Relaxed structures: Im-3m Mo(110) on Fm-3m Ir2P(110)

6 cells of Mo(110) on 2 of Ir2P(110), with [1-1-1] along [001]; the film is strained by +1.4% and +1.4% in the plane and −1.0% along its normal. The learned potential PET-MAD placed the film on the substrate, for up to three pairs of terminations. DFT then relaxed up to 6 Å on each side of the interface, with the rest of the substrate held and the rest of the film rigid, and the same atoms of each slab alone.

The interface (Ir24Mo36P12), relaxed in r2SCAN+rVV10:
72
Lattice="0 5.531 0 -7.822 0 0 0 0 35.84" pbc="T T F"
Ir -7.819 1.362 6.548
Ir -3.908 1.362 6.548
P -5.863 2.77 6.531
P -1.952 2.77 6.531
Ir -7.818 4.173 6.549
Ir -3.907 4.173 6.549
P -7.818 0.003 8.433
P -3.907 0.003 8.433
Ir -5.863 1.385 8.467
Ir -1.952 1.385 8.467
Ir -5.864 4.148 8.47
Ir -1.953 4.148 8.47
Ir -7.82 1.382 10.403
Ir -3.909 1.382 10.403
P -5.864 2.767 10.419
P -1.953 2.767 10.419
Ir -7.82 4.149 10.403
Ir -3.909 4.149 10.403
Ir -5.862 1.386 12.366
Ir -1.961 1.364 12.361
Ir -1.957 4.139 12.367
Ir -5.855 4.161 12.363
P -7.82 5.528 12.376
P -3.909 5.528 12.377
Ir -7.82 1.388 14.329
P -1.958 2.723 14.295
P -5.86 2.797 14.297
Ir -7.821 4.132 14.326
Ir -3.921 1.386 14.357
Ir -3.895 4.14 14.363
Ir -1.949 1.214 16.318
Ir -5.874 4.271 16.323
P -7.818 5.516 16.253
P -3.92 5.527 16.274
Ir -5.903 1.539 16.356
Ir -1.909 3.946 16.361
Mo -0.04 1.335 18.452
Mo -2.587 2.424 18.507
Mo -5.253 3.06 18.514
Mo -7.795 4.149 18.452
Mo -5.174 0.319 18.57
Mo -2.663 5.163 18.565
Mo -1.317 0.449 20.666
Mo -3.911 1.371 20.731
Mo -6.526 2.264 20.659
Mo -1.315 3.217 20.655
Mo -3.929 4.108 20.732
Mo -6.525 5.032 20.668
Mo -5.233 0.442 22.876
Mo -0.014 1.359 22.875
Mo -2.611 2.274 22.877
Mo -5.232 3.205 22.877
Mo -0.007 4.121 22.875
Mo -2.608 5.037 22.875
Mo -1.314 0.435 25.072
Mo -3.921 1.357 25.072
Mo -6.529 2.279 25.072
Mo -1.314 3.201 25.072
Mo -3.921 4.122 25.072
Mo -6.529 5.044 25.072
Mo -5.223 0.436 27.28
Mo -0.009 1.358 27.28
Mo -2.616 2.28 27.28
Mo -5.223 3.202 27.28
Mo -0.009 4.123 27.28
Mo -2.616 5.045 27.28
Mo -1.312 0.435 29.359
Mo -3.919 1.357 29.359
Mo -6.526 2.278 29.359
Mo -1.312 3.2 29.359
Mo -3.919 4.122 29.359
Mo -6.526 5.044 29.359

The strained slab of Im-3m Mo(110) alone (Mo36), relaxed in r2SCAN+rVV10:
36
Lattice="0 5.531 0 -7.822 0 0 0 0 24" pbc="T T F"
Mo -5.23 0.424 6.597
Mo -0.016 1.346 6.597
Mo -2.623 2.268 6.597
Mo -5.23 3.19 6.597
Mo -0.016 4.112 6.597
Mo -2.623 5.033 6.597
Mo -1.319 0.424 8.672
Mo -3.926 1.346 8.672
Mo -6.534 2.268 8.672
Mo -1.319 3.19 8.672
Mo -3.926 4.112 8.672
Mo -6.534 5.034 8.672
Mo -5.23 0.424 10.89
Mo -0.015 1.346 10.89
Mo -2.623 2.268 10.89
Mo -5.23 3.19 10.89
Mo -0.015 4.112 10.89
Mo -2.623 5.033 10.89
Mo -1.32 0.424 13.092
Mo -3.927 1.346 13.092
Mo -6.534 2.268 13.092
Mo -1.32 3.19 13.092
Mo -3.927 4.112 13.092
Mo -6.534 5.033 13.092
Mo -5.229 0.425 15.3
Mo -0.014 1.347 15.3
Mo -2.622 2.269 15.3
Mo -5.229 3.191 15.3
Mo -0.014 4.112 15.3
Mo -2.622 5.034 15.3
Mo -1.317 0.424 17.379
Mo -3.925 1.346 17.379
Mo -6.532 2.268 17.379
Mo -1.317 3.189 17.379
Mo -3.925 4.111 17.379
Mo -6.532 5.033 17.379
